Relaxed structures from a DFT study of gaseous LuCl2; name: lutetium dichloride

They can include metastable forms and fragments. An ion may have rearranged or come apart. Learned potentials proposed many of the starting structures.

The neutral form of LuCl2 (2 Cl and 1 Lu atoms, doublet), relaxed in ωB97X-D3(BJ):
3
pbc="F F F"
Lu -0.206 -0.605 0.191
Cl 2.065 -0.11 0.72
Cl -1.859 0.714 -0.911

The cation of LuCl2 (2 Cl and 1 Lu atoms, charge +1, singlet), relaxed in ωB97X-D3(BJ):
3
pbc="F F F"
Lu -0.282 -0.74 0.228
Cl 1.866 -0.048 0.668
Cl -1.583 0.787 -0.896

The anion of LuCl2 (2 Cl and 1 Lu atoms, charge -1, singlet), relaxed in ωB97X-D3(BJ):
3
pbc="F F F"
Lu -0.034 -0.049 0.049
Cl -1.668 -0.513 -1.75
Cl 1.703 0.562 1.701
